Relaxed structures from a DFT study of an adlayer of CHC on N/Ti-terminated TiN(100)

They can include metastable forms and reference structures, such as a clean host or a free molecule. Learned potentials proposed many of the starting structures, and made any amorphous part.

A slab (C20H10N48Ti48), relaxed in rev-vdW-DF2 with the first 48 atoms held:
126
Lattice="10.7848 0 0 -4.148 9.9552 0 0 0 25" pbc="T T F"
N 0.01 0 6
Ti 2.084 0.415 6
N 4.158 0.83 6
Ti 6.232 1.244 6
N 8.306 1.659 6
Ti -0.405 2.074 6
N 1.669 2.489 6
Ti 3.743 2.904 6
N 5.817 3.318 6
Ti 7.891 3.733 6
N -0.82 4.148 6
Ti 1.254 4.563 6
N 3.328 4.978 6
Ti 5.402 5.392 6
N 7.476 5.807 6
Ti -1.234 6.222 6
N 0.84 6.637 6
Ti 2.914 7.052 6
N 4.988 7.466 6
Ti 7.062 7.881 6
N -1.649 8.296 6
Ti 0.425 8.711 6
N 2.499 9.126 6
Ti 4.573 9.54 6
Ti 0.01 0 8.115
N 2.084 0.415 8.115
Ti 4.158 0.83 8.115
N 6.232 1.244 8.115
Ti 8.306 1.659 8.115
N -0.405 2.074 8.115
Ti 1.669 2.489 8.115
N 3.743 2.904 8.115
Ti 5.817 3.318 8.115
N 7.891 3.733 8.115
Ti -0.82 4.148 8.115
N 1.254 4.563 8.115
Ti 3.328 4.978 8.115
N 5.402 5.392 8.115
Ti 7.476 5.807 8.115
N -1.234 6.222 8.115
Ti 0.84 6.637 8.115
N 2.914 7.052 8.115
Ti 4.988 7.466 8.115
N 7.062 7.881 8.115
Ti -1.649 8.296 8.115
N 0.425 8.711 8.115
Ti 2.499 9.126 8.115
N 4.573 9.54 8.115
Ti 2.083 0.405 10.233
Ti 6.217 1.269 10.241
Ti -0.383 2.066 10.232
N 5.811 3.32 10.224
Ti 7.862 3.753 10.243
Ti 1.274 4.56 10.215
N 3.335 4.967 10.243
Ti 5.401 5.383 10.233
Ti -1.25 6.247 10.241
Ti 2.935 7.043 10.232
N -1.655 8.297 10.224
Ti 0.396 8.731 10.243
Ti 4.592 9.538 10.215
N -4.132 9.944 10.243
N 4.157 0.834 10.265
N 8.305 1.667 10.253
N 1.672 2.487 10.277
Ti 3.752 2.893 10.318
N -0.82 4.15 10.26
N 7.475 5.812 10.265
N 0.839 6.645 10.253
N 4.99 7.464 10.277
Ti 7.071 7.87 10.317
N 2.498 9.127 10.259
N -0.438 2.022 12.247
N 1.271 4.617 12.247
N 2.881 7 12.247
N 4.589 9.595 12.246
N 2.071 0.37 12.265
N 6.259 1.197 12.273
N 3.723 2.912 12.294
N 7.931 3.776 12.266
N 5.39 5.348 12.265
N -1.207 6.175 12.273
N 7.042 7.889 12.294
N 0.465 8.754 12.266
Ti 8.299 1.675 12.373
Ti -0.782 4.146 12.36
Ti 0.832 6.652 12.373
Ti 2.537 9.123 12.36
Ti 3.267 4.95 12.495
Ti 6.586 9.928 12.495
Ti 4.168 0.837 12.602
Ti 7.486 5.815 12.602
Ti 1.589 2.514 12.685
Ti 4.908 7.492 12.685
Ti 6.002 3.226 13.05
Ti -1.464 8.203 13.05
C 2.111 0.766 13.656
C 5.43 5.744 13.656
C 7.484 2.393 14.337
C 0.363 3.312 14.275
C 0.018 7.37 14.337
C 3.68 8.289 14.275
C 4.793 1.614 14.413
C 6.1 4.807 14.428
C -2.674 6.592 14.413
C -1.366 9.784 14.428
C 2.994 4.487 14.522
C 6.312 9.463 14.521
C -0.537 4.004 14.778
C 2.78 8.982 14.777
C 8.419 1.791 14.874
C 0.953 6.769 14.874
C 5.176 2.371 15.318
C -2.291 7.348 15.318
H 9.194 1.263 15.4
H -1.224 4.585 15.368
H 1.728 6.241 15.4
H 2.093 9.563 15.367
H 2.995 0.021 15.481
H 6.314 4.999 15.481
C 2.838 4.091 15.677
C 6.155 9.065 15.675
H 5.442 2.87 16.229
H -2.023 7.846 16.229
H 2.657 3.734 16.672
H 5.975 8.705 16.669

A slab (C22H11N48Ti48), relaxed in rev-vdW-DF2 with the first 48 atoms held:
129
Lattice="10.7848 0 0 -4.148 9.9552 0 0 0 25" pbc="T T F"
N 0.01 0 6
Ti 2.084 0.415 6
N 4.158 0.83 6
Ti 6.232 1.244 6
N 8.306 1.659 6
Ti -0.405 2.074 6
N 1.669 2.489 6
Ti 3.743 2.904 6
N 5.817 3.318 6
Ti 7.891 3.733 6
N -0.82 4.148 6
Ti 1.254 4.563 6
N 3.328 4.978 6
Ti 5.402 5.392 6
N 7.476 5.807 6
Ti -1.234 6.222 6
N 0.84 6.637 6
Ti 2.914 7.052 6
N 4.988 7.466 6
Ti 7.062 7.881 6
N -1.649 8.296 6
Ti 0.425 8.711 6
N 2.499 9.126 6
Ti 4.573 9.54 6
Ti 0.01 0 8.115
N 2.084 0.415 8.115
Ti 4.158 0.83 8.115
N 6.232 1.244 8.115
Ti 8.306 1.659 8.115
N -0.405 2.074 8.115
Ti 1.669 2.489 8.115
N 3.743 2.904 8.115
Ti 5.817 3.318 8.115
N 7.891 3.733 8.115
Ti -0.82 4.148 8.115
N 1.254 4.563 8.115
Ti 3.328 4.978 8.115
N 5.402 5.392 8.115
Ti 7.476 5.807 8.115
N -1.234 6.222 8.115
Ti 0.84 6.637 8.115
N 2.914 7.052 8.115
Ti 4.988 7.466 8.115
N 7.062 7.881 8.115
Ti -1.649 8.296 8.115
N 0.425 8.711 8.115
Ti 2.499 9.126 8.115
N 4.573 9.54 8.115
Ti 2.086 0.408 10.243
Ti 6.239 1.238 10.242
N 8.309 1.649 10.243
Ti -0.406 2.062 10.226
Ti 3.743 2.891 10.239
Ti 7.898 3.745 10.231
Ti 1.247 4.57 10.224
Ti 5.435 5.429 10.249
N 7.482 5.808 10.225
N 0.831 6.639 10.241
Ti 2.934 7.06 10.222
N 4.992 7.467 10.22
Ti 0.424 8.713 10.245
N -4.131 9.945 10.247
N 4.161 0.827 10.26
N 1.67 2.488 10.258
N 5.818 3.318 10.263
N -0.817 4.149 10.26
N 3.335 4.975 10.255
Ti -1.265 6.234 10.256
Ti 7.044 7.856 10.298
N -1.657 8.299 10.252
N 2.5 9.127 10.265
Ti 4.591 9.513 10.251
N 7.914 3.689 12.227
N 5.423 5.408 12.214
N 2.87 7.046 12.205
N 2.085 0.423 12.318
N 6.239 1.235 12.333
N -0.422 2.073 12.299
N 3.747 2.918 12.341
N 1.254 4.581 12.286
N -1.256 6.255 12.276
N 7.051 7.886 12.316
N 0.429 8.704 12.342
N 4.604 9.536 12.282
Ti 5.849 3.321 12.4
Ti -0.825 4.134 12.433
Ti 3.329 4.992 12.375
Ti 2.53 9.092 12.405
Ti 4.163 0.836 12.48
Ti 8.319 1.649 12.486
Ti 1.668 2.502 12.477
Ti 0.821 6.632 12.479
Ti -1.656 8.275 12.491
Ti 6.627 9.934 12.475
Ti 7.415 5.713 12.963
Ti 4.885 7.389 13
C 6.48 4.325 14.268
C -1.513 4.679 14.304
C 3.918 5.96 14.258
C 3.592 8.381 14.343
C 10.769 0.007 14.511
C 8.21 1.688 14.545
C 1.265 2.812 14.486
C 0.888 6.499 14.535
C 6.48 6.7 14.534
C -1.687 8.138 14.527
C 4.057 0.887 14.57
C 5.812 3.422 14.785
C 3.425 4.958 14.786
C 2.609 8.981 14.8
C 8.551 5.147 15.201
H 5.279 2.641 15.302
H 2.946 4.139 15.295
H 1.783 9.478 15.286
C 5.823 7.355 15.357
C 0.792 3.145 15.571
C 0.159 0.149 15.718
C -1.595 8.062 15.748
C 3.894 0.949 15.786
C 8.121 1.693 15.77
C 0.992 6.377 15.753
H 8.104 5.461 16.123
H 5.332 7.87 16.157
H 0.348 3.399 16.513
H 0.333 0.294 16.765
H 3.703 0.987 16.84
H 8.06 1.693 16.841
H 1.091 6.293 16.817
H -1.501 8.019 16.815

A slab (C22H11N48Ti48), relaxed in rev-vdW-DF2 with the first 48 atoms held:
129
Lattice="10.7848 0 0 -4.148 9.9552 0 0 0 25" pbc="T T F"
N 0.01 0 6
Ti 2.084 0.415 6
N 4.158 0.83 6
Ti 6.232 1.244 6
N 8.306 1.659 6
Ti -0.405 2.074 6
N 1.669 2.489 6
Ti 3.743 2.904 6
N 5.817 3.318 6
Ti 7.891 3.733 6
N -0.82 4.148 6
Ti 1.254 4.563 6
N 3.328 4.978 6
Ti 5.402 5.392 6
N 7.476 5.807 6
Ti -1.234 6.222 6
N 0.84 6.637 6
Ti 2.914 7.052 6
N 4.988 7.466 6
Ti 7.062 7.881 6
N -1.649 8.296 6
Ti 0.425 8.711 6
N 2.499 9.126 6
Ti 4.573 9.54 6
Ti 0.01 0 8.115
N 2.084 0.415 8.115
Ti 4.158 0.83 8.115
N 6.232 1.244 8.115
Ti 8.306 1.659 8.115
N -0.405 2.074 8.115
Ti 1.669 2.489 8.115
N 3.743 2.904 8.115
Ti 5.817 3.318 8.115
N 7.891 3.733 8.115
Ti -0.82 4.148 8.115
N 1.254 4.563 8.115
Ti 3.328 4.978 8.115
N 5.402 5.392 8.115
Ti 7.476 5.807 8.115
N -1.234 6.222 8.115
Ti 0.84 6.637 8.115
N 2.914 7.052 8.115
Ti 4.988 7.466 8.115
N 7.062 7.881 8.115
Ti -1.649 8.296 8.115
N 0.425 8.711 8.115
Ti 2.499 9.126 8.115
N 4.573 9.54 8.115
Ti 2.086 0.399 10.235
N 4.157 0.825 10.241
Ti 6.226 1.232 10.225
N 8.297 1.663 10.24
Ti -0.399 2.044 10.224
Ti 3.743 2.901 10.236
N 5.811 3.322 10.232
Ti 7.863 3.74 10.223
Ti 1.281 4.601 10.238
Ti 5.391 5.416 10.249
Ti -1.209 6.249 10.224
N 0.849 6.636 10.211
Ti 0.437 8.681 10.248
N 0.011 0.003 10.265
N 1.668 2.487 10.264
N -0.813 4.154 10.266
N 3.339 4.978 10.266
N 7.474 5.815 10.256
Ti 2.896 7.053 10.286
N 4.986 7.474 10.271
Ti 7.052 7.9 10.261
N -1.649 8.292 10.251
N 2.507 9.12 10.257
Ti 4.597 9.535 10.255
N 2.134 0.365 12.249
N -0.466 2.151 12.245
N -1.212 6.201 12.244
N 6.211 1.22 12.288
N 3.729 2.874 12.287
N 7.887 3.744 12.299
Ti -0.775 4.201 12.289
N 1.267 4.553 12.276
N 5.42 5.409 12.33
N 2.91 7.039 12.319
N 0.429 8.717 12.26
N 4.564 9.561 12.33
Ti 8.285 1.675 12.449
Ti 1.657 2.448 12.419
Ti 5.799 3.311 12.4
N 7.074 7.902 12.361
Ti -1.65 8.277 12.374
Ti 2.484 9.109 12.419
Ti 4.145 0.855 12.507
Ti 3.283 4.987 12.514
Ti 7.455 5.749 12.489
Ti 5.048 7.505 12.496
Ti 0.02 0.162 12.781
Ti 0.722 6.698 13.109
C 1.16 1.519 14.223
C -0.766 7.587 14.339
C 2.065 8.581 14.399
C 7.874 1.78 14.54
C 5.783 3.11 14.492
C 3.885 0.833 14.577
C 3.724 4.457 14.559
C 7.601 5.563 14.564
C 5.1 7.643 14.581
C 10.094 0.754 14.656
C 0.126 5.197 14.695
C -1.832 8.031 14.785
C 1.374 5.212 14.966
C 2.73 5.354 15.03
C 0.628 0.744 15.192
C 6.77 2.408 15.169
C 4.726 3.786 15.186
H -0.807 5 15.226
C 8.948 1.287 15.277
H -2.747 8.28 15.29
H 3.099 6.328 15.396
C 1.477 8.12 15.384
C 3.771 0.85 15.8
C 7.641 5.363 15.776
C 5.164 7.773 15.802
H 1.045 0.414 16.155
H 6.722 2.357 16.277
H 4.713 3.738 16.292
H 1.059 7.817 16.324
H 8.96 1.408 16.379
H 7.628 5.199 16.836
H 3.709 0.871 16.871
H 5.203 7.879 16.869

A slab (C22H11N48Ti48), relaxed in rev-vdW-DF2 with the first 48 atoms held:
129
Lattice="10.7848 0 0 -4.148 9.9552 0 0 0 25" pbc="T T F"
N 0.01 0 6
Ti 2.084 0.415 6
N 4.158 0.83 6
Ti 6.232 1.244 6
N 8.306 1.659 6
Ti -0.405 2.074 6
N 1.669 2.489 6
Ti 3.743 2.904 6
N 5.817 3.318 6
Ti 7.891 3.733 6
N -0.82 4.148 6
Ti 1.254 4.563 6
N 3.328 4.978 6
Ti 5.402 5.392 6
N 7.476 5.807 6
Ti -1.234 6.222 6
N 0.84 6.637 6
Ti 2.914 7.052 6
N 4.988 7.466 6
Ti 7.062 7.881 6
N -1.649 8.296 6
Ti 0.425 8.711 6
N 2.499 9.126 6
Ti 4.573 9.54 6
Ti 0.01 0 8.115
N 2.084 0.415 8.115
Ti 4.158 0.83 8.115
N 6.232 1.244 8.115
Ti 8.306 1.659 8.115
N -0.405 2.074 8.115
Ti 1.669 2.489 8.115
N 3.743 2.904 8.115
Ti 5.817 3.318 8.115
N 7.891 3.733 8.115
Ti -0.82 4.148 8.115
N 1.254 4.563 8.115
Ti 3.328 4.978 8.115
N 5.402 5.392 8.115
Ti 7.476 5.807 8.115
N -1.234 6.222 8.115
Ti 0.84 6.637 8.115
N 2.914 7.052 8.115
Ti 4.988 7.466 8.115
N 7.062 7.881 8.115
Ti -1.649 8.296 8.115
N 0.425 8.711 8.115
Ti 2.499 9.126 8.115
N 4.573 9.54 8.115
Ti 2.091 0.41 10.24
N 4.157 0.839 10.249
N 8.301 1.648 10.245
Ti -0.419 2.076 10.233
Ti 3.75 2.898 10.238
Ti 1.224 4.591 10.246
N 7.485 5.801 10.235
N 0.829 6.64 10.231
Ti 2.922 7.076 10.239
N 4.986 7.465 10.229
Ti 0.45 8.714 10.166
Ti 6.226 1.226 10.266
N 1.665 2.496 10.27
N 5.826 3.316 10.275
Ti 7.916 3.75 10.256
N -0.817 4.145 10.255
N 3.327 4.982 10.259
Ti 5.428 5.426 10.255
Ti -1.253 6.204 10.291
Ti 7.027 7.846 10.257
N -1.658 8.291 10.279
N 2.512 9.133 10.256
Ti 4.584 9.506 10.252
N -4.137 9.947 10.255
N 0.455 8.726 12.125
N 5.407 5.398 12.216
N 2.854 7.061 12.24
N 2.078 0.444 12.285
N 6.224 1.244 12.332
N -0.447 2.035 12.261
N 3.748 2.928 12.337
N 7.959 3.677 12.258
N 1.246 4.635 12.27
N -1.227 6.225 12.287
N 7.082 7.878 12.335
N 4.618 9.519 12.314
Ti 1.664 2.496 12.404
Ti 5.824 3.318 12.4
Ti 3.321 5.005 12.369
Ti -1.733 8.289 12.437
Ti 8.339 1.653 12.451
Ti 6.63 9.933 12.47
Ti 2.517 9.072 12.613
Ti 4.119 0.834 12.655
Ti 0.788 6.644 12.656
Ti -0.792 4.104 12.806
Ti 7.435 5.696 12.961
Ti 4.903 7.369 13.017
C 0.651 8.815 13.532
C 0.821 3.008 14.239
C -0.552 8.582 14.185
C 6.513 4.303 14.267
C 3.916 5.918 14.281
C -1.737 4.992 14.446
C 3.701 8.369 14.42
C 8.356 1.676 14.531
C 6.475 6.685 14.543
C -3.808 9.918 14.517
C 3.71 1.292 14.67
C 0.872 6.323 14.725
C 5.964 3.351 14.829
C 3.38 4.915 14.766
C 2.761 8.938 15.001
C 0.047 3.439 15.11
C -2.124 5.901 15.201
H 2.938 4.07 15.264
H -0.62 8.621 15.273
H 5.496 2.573 15.401
C 5.876 7.397 15.364
H 2.047 9.363 15.682
C -3.439 9.94 15.69
C 8.376 1.626 15.759
C 3.454 1.492 15.855
C 0.992 6.352 15.949
H -0.443 3.665 16.035
H -2.268 6.607 15.995
H 5.454 7.952 16.175
H 0.995 0.026 16.722
H 8.405 1.577 16.83
H 3.22 1.701 16.881
H 1.134 6.323 17.012

A slab (C22H11N48Ti48), relaxed in rev-vdW-DF2 with the first 48 atoms held:
129
Lattice="10.7848 0 0 -4.148 9.9552 0 0 0 25" pbc="T T F"
N 0.01 0 6
Ti 2.084 0.415 6
N 4.158 0.83 6
Ti 6.232 1.244 6
N 8.306 1.659 6
Ti -0.405 2.074 6
N 1.669 2.489 6
Ti 3.743 2.904 6
N 5.817 3.318 6
Ti 7.891 3.733 6
N -0.82 4.148 6
Ti 1.254 4.563 6
N 3.328 4.978 6
Ti 5.402 5.392 6
N 7.476 5.807 6
Ti -1.234 6.222 6
N 0.84 6.637 6
Ti 2.914 7.052 6
N 4.988 7.466 6
Ti 7.062 7.881 6
N -1.649 8.296 6
Ti 0.425 8.711 6
N 2.499 9.126 6
Ti 4.573 9.54 6
Ti 0.01 0 8.115
N 2.084 0.415 8.115
Ti 4.158 0.83 8.115
N 6.232 1.244 8.115
Ti 8.306 1.659 8.115
N -0.405 2.074 8.115
Ti 1.669 2.489 8.115
N 3.743 2.904 8.115
Ti 5.817 3.318 8.115
N 7.891 3.733 8.115
Ti -0.82 4.148 8.115
N 1.254 4.563 8.115
Ti 3.328 4.978 8.115
N 5.402 5.392 8.115
Ti 7.476 5.807 8.115
N -1.234 6.222 8.115
Ti 0.84 6.637 8.115
N 2.914 7.052 8.115
Ti 4.988 7.466 8.115
N 7.062 7.881 8.115
Ti -1.649 8.296 8.115
N 0.425 8.711 8.115
Ti 2.499 9.126 8.115
N 4.573 9.54 8.115
Ti 6.235 1.215 10.245
N 8.313 1.661 10.237
Ti -0.392 2.077 10.224
Ti 3.732 2.896 10.177
Ti 7.901 3.762 10.198
N -0.81 4.15 10.245
Ti 1.262 4.562 10.245
N 7.483 5.808 10.214
Ti -1.249 6.218 10.218
N 0.841 6.636 10.242
Ti 2.934 7.051 10.215
N 4.985 7.471 10.214
Ti 7.044 7.844 10.237
Ti 0.424 8.709 10.228
Ti 4.576 9.509 10.208
Ti 2.101 0.425 10.261
N 4.16 0.832 10.286
N 1.681 2.493 10.285
N 5.811 3.324 10.262
N 3.337 4.969 10.258
Ti 5.416 5.451 10.272
N -1.654 8.296 10.264
N 2.498 9.12 10.258
N -4.134 9.952 10.258
N -1.204 6.223 12.231
N 7.047 7.86 12.219
N 4.563 9.57 12.21
N 6.249 1.219 12.295
N -0.43 2.071 12.342
Ti 5.997 3.383 12.288
N 7.88 3.764 12.284
N 1.242 4.581 12.315
N 5.399 5.428 12.275
N 2.922 7.048 12.271
N 0.431 8.693 12.341
N 2.067 0.396 12.359
Ti -0.844 4.178 12.398
Ti 3.291 5.151 12.445
Ti -1.689 8.254 12.412
Ti 2.577 9.098 12.409
Ti 6.612 9.937 12.38
Ti 4.176 0.661 12.494
Ti 8.315 1.656 12.454
Ti 1.538 2.474 12.497
Ti 0.803 6.65 12.482
N 3.725 2.906 12.652
Ti 7.556 5.896 12.954
Ti 5.046 7.57 12.995
C 4.42 3.02 13.768
C -1.561 4.568 14.323
C -2.384 7.295 14.278
C 3.638 8.349 14.339
C 5.908 9.027 14.277
C 5.447 3.292 14.439
C 8.202 1.704 14.541
C 3.22 5.251 14.508
C 6.287 6.29 14.545
C 0.673 6.791 14.537
C 4.134 0.658 14.629
C 1.318 2.692 14.553
C -1.921 8.303 14.817
C 2.693 8.996 14.81
C 6.523 9.949 14.822
C 8.496 4.967 15.244
H 0.363 0.811 15.338
H 6.073 3.193 15.307
H 1.898 9.526 15.308
C 5.48 6.698 15.392
H -1.489 9.124 15.361
C 0.985 2.958 15.705
C 3.086 5.125 15.722
C 8.157 1.724 15.77
C 0.55 6.925 15.752
C 4.084 0.746 15.854
H 8.023 5.23 16.171
H 4.856 7.022 16.2
H 0.685 3.219 16.701
H 8.152 1.719 16.843
H 2.956 5.014 16.78
H 0.444 7.024 16.814
H 4.037 0.865 16.92

A slab (C24H12N48Ti48), relaxed in rev-vdW-DF2 with the first 48 atoms held:
132
Lattice="10.7848 0 0 -4.148 9.9552 0 0 0 25" pbc="T T F"
N 0.01 0 6
Ti 2.084 0.415 6
N 4.158 0.83 6
Ti 6.232 1.244 6
N 8.306 1.659 6
Ti -0.405 2.074 6
N 1.669 2.489 6
Ti 3.743 2.904 6
N 5.817 3.318 6
Ti 7.891 3.733 6
N -0.82 4.148 6
Ti 1.254 4.563 6
N 3.328 4.978 6
Ti 5.402 5.392 6
N 7.476 5.807 6
Ti -1.234 6.222 6
N 0.84 6.637 6
Ti 2.914 7.052 6
N 4.988 7.466 6
Ti 7.062 7.881 6
N -1.649 8.296 6
Ti 0.425 8.711 6
N 2.499 9.126 6
Ti 4.573 9.54 6
Ti 0.01 0 8.115
N 2.084 0.415 8.115
Ti 4.158 0.83 8.115
N 6.232 1.244 8.115
Ti 8.306 1.659 8.115
N -0.405 2.074 8.115
Ti 1.669 2.489 8.115
N 3.743 2.904 8.115
Ti 5.817 3.318 8.115
N 7.891 3.733 8.115
Ti -0.82 4.148 8.115
N 1.254 4.563 8.115
Ti 3.328 4.978 8.115
N 5.402 5.392 8.115
Ti 7.476 5.807 8.115
N -1.234 6.222 8.115
Ti 0.84 6.637 8.115
N 2.914 7.052 8.115
Ti 4.988 7.466 8.115
N 7.062 7.881 8.115
Ti -1.649 8.296 8.115
N 0.425 8.711 8.115
Ti 2.499 9.126 8.115
N 4.573 9.54 8.115
Ti -0.407 2.084 10.213
N 1.672 2.493 10.247
Ti 3.759 2.884 10.21
Ti 7.899 3.727 10.237
Ti 5.435 5.389 10.223
N 0.837 6.642 10.198
N 4.987 7.46 10.249
N -1.654 8.303 10.174
Ti 0.409 8.688 10.162
N 2.499 9.112 10.237
Ti 4.541 9.525 10.243
N 10.772 0.009 10.285
Ti 2.068 0.384 10.273
N 4.152 0.823 10.253
Ti 6.243 1.219 10.26
N 8.301 1.656 10.298
N 5.833 3.304 10.269
N -0.812 4.16 10.251
Ti 1.249 4.603 10.28
N 3.346 4.967 10.259
N 7.492 5.819 10.263
Ti -1.216 6.272 10.259
Ti 2.883 7.052 10.266
Ti 7.08 7.906 10.277
N 0.486 8.825 12.144
N 2.027 0.438 12.287
N 6.207 1.19 12.31
N -0.391 2.129 12.28
N 3.771 2.859 12.32
N 7.926 3.761 12.295
N 1.316 4.535 12.327
Ti 3.483 4.866 12.323
N 5.453 5.381 12.32
N -1.298 6.2 12.271
N 2.988 7.003 12.35
N 7.009 7.909 12.284
N 4.495 9.485 12.288
Ti 4.089 0.86 12.383
Ti -0.794 4.102 12.419
Ti 7.451 5.85 12.402
Ti 10.641 0.101 12.512
Ti 1.677 2.49 12.509
Ti 4.994 7.458 12.512
Ti 2.463 9.017 12.641
Ti 8.274 1.653 12.666
Ti 5.925 3.243 12.661
C 0.406 7.871 13.042
C -0.478 6.828 13.205
Ti 1.6 6.155 13.589
Ti -2.267 8.684 13.591
H -0.452 6.342 14.212
C 3.751 0.167 14.38
C 7.829 6.423 14.422
C 9.311 1.015 14.463
C 7.29 2.385 14.533
C -0.764 4.212 14.515
C -3.62 9.603 14.509
C 1.774 2.435 14.571
C 5.277 3.7 14.6
C 5.029 7.434 14.572
C 3.177 5.092 14.662
C 2.486 9.165 14.702
C 10.336 0.337 15.158
C 8.362 1.732 15.161
C 4.277 4.373 15.243
C 6.333 3.048 15.268
C 2.232 5.738 15.383
C -2.679 7.075 15.439
C -0.804 9.528 15.388
C -0.707 4.372 15.731
C 1.941 2.426 15.787
C 5.026 7.326 15.794
C 2.388 9.244 15.923
H 10.313 0.394 16.267
H 8.439 1.791 16.272
H 6.418 3.06 16.378
H 4.303 4.376 16.35
H -2.6 7.438 16.446
H -0.986 9.188 16.39
H 2.153 5.799 16.474
H 2.092 2.429 16.849
H -0.663 4.487 16.797
H 5.005 7.221 16.861
H 2.311 9.322 16.989

A slab (C24H12N48Ti48), relaxed in rev-vdW-DF2 with the first 48 atoms held:
132
Lattice="10.7848 0 0 -4.148 9.9552 0 0 0 25" pbc="T T F"
N 0.01 0 6
Ti 2.084 0.415 6
N 4.158 0.83 6
Ti 6.232 1.244 6
N 8.306 1.659 6
Ti -0.405 2.074 6
N 1.669 2.489 6
Ti 3.743 2.904 6
N 5.817 3.318 6
Ti 7.891 3.733 6
N -0.82 4.148 6
Ti 1.254 4.563 6
N 3.328 4.978 6
Ti 5.402 5.392 6
N 7.476 5.807 6
Ti -1.234 6.222 6
N 0.84 6.637 6
Ti 2.914 7.052 6
N 4.988 7.466 6
Ti 7.062 7.881 6
N -1.649 8.296 6
Ti 0.425 8.711 6
N 2.499 9.126 6
Ti 4.573 9.54 6
Ti 0.01 0 8.115
N 2.084 0.415 8.115
Ti 4.158 0.83 8.115
N 6.232 1.244 8.115
Ti 8.306 1.659 8.115
N -0.405 2.074 8.115
Ti 1.669 2.489 8.115
N 3.743 2.904 8.115
Ti 5.817 3.318 8.115
N 7.891 3.733 8.115
Ti -0.82 4.148 8.115
N 1.254 4.563 8.115
Ti 3.328 4.978 8.115
N 5.402 5.392 8.115
Ti 7.476 5.807 8.115
N -1.234 6.222 8.115
Ti 0.84 6.637 8.115
N 2.914 7.052 8.115
Ti 4.988 7.466 8.115
N 7.062 7.881 8.115
Ti -1.649 8.296 8.115
N 0.425 8.711 8.115
Ti 2.499 9.126 8.115
N 4.573 9.54 8.115
N 0 0.003 10.23
Ti 2.068 0.423 10.219
Ti 6.246 1.208 10.242
N 8.301 1.648 10.246
Ti -0.4 2.024 10.221
Ti 3.749 2.898 10.222
N 5.82 3.304 10.213
Ti 7.88 3.716 10.205
N 3.338 4.969 10.23
Ti 5.418 5.393 10.205
N 0.846 6.644 10.205
N 4.987 7.459 10.218
Ti 7.047 7.91 10.223
Ti 0.418 8.668 10.197
Ti 4.578 9.541 10.242
N 4.164 0.816 10.258
N 1.666 2.513 10.258
N -0.817 4.147 10.269
Ti 1.253 4.631 10.296
N 7.493 5.809 10.262
Ti -1.2 6.276 10.257
N -1.663 8.314 10.264
N 2.497 9.109 10.254
Ti 2.9 7.046 10.36
N 2.071 0.468 12.277
N 6.236 1.248 12.302
N -0.417 2.107 12.294
N 3.755 2.871 12.323
N 7.907 3.719 12.292
Ti -0.9 4.072 12.256
N 5.447 5.376 12.293
N -1.199 6.278 12.31
N 3.028 6.999 12.338
N 7.04 7.861 12.263
N 4.548 9.509 12.308
Ti 1.684 2.42 12.438
Ti 5.873 3.309 12.379
N 1.269 4.574 12.432
Ti 3.463 4.915 12.358
Ti 5.05 7.456 12.385
Ti -1.898 8.447 12.405
N 0.353 8.706 12.403
Ti 4.211 0.941 12.473
Ti 7.446 5.749 12.457
Ti 2.541 9.1 12.463
Ti 8.303 1.639 12.559
Ti 10.686 0.055 12.904
C 0.719 7.724 13.182
C -0.142 6.489 13.301
C 0.848 5.333 13.514
H -0.644 6.586 14.29
Ti 2.8 6.978 14.294
C -3.03 9.154 14.376
C 9.671 0.672 14.463
C 4.141 0.807 14.536
C 1.369 2.326 14.501
C 5.805 3.423 14.488
C 3.606 4.671 14.545
C 7.981 5.625 14.492
C 5.063 7.339 14.48
C 7.835 2.008 14.622
C 2.546 9.167 14.556
C 1.268 5.333 14.886
C -2.067 8.59 14.915
C 4.735 4.025 15.135
C 6.799 2.706 15.215
C 8.85 1.288 15.329
C 2.511 4.912 15.395
C 8.445 5.411 15.612
H 0.503 5.665 15.595
H -1.335 8.216 15.604
C 1.147 2.252 15.707
C 4.824 7.108 15.679
C 2.519 8.762 15.74
C 4.113 0.817 15.763
H 4.666 3.878 16.234
H 6.731 2.699 16.323
H 8.953 1.24 16.43
H 2.597 4.767 16.481
H -2.025 5.206 16.617
H 4.907 6.93 16.737
H 4.085 0.854 16.834
H 0.978 2.141 16.76
H 2.536 8.78 16.817
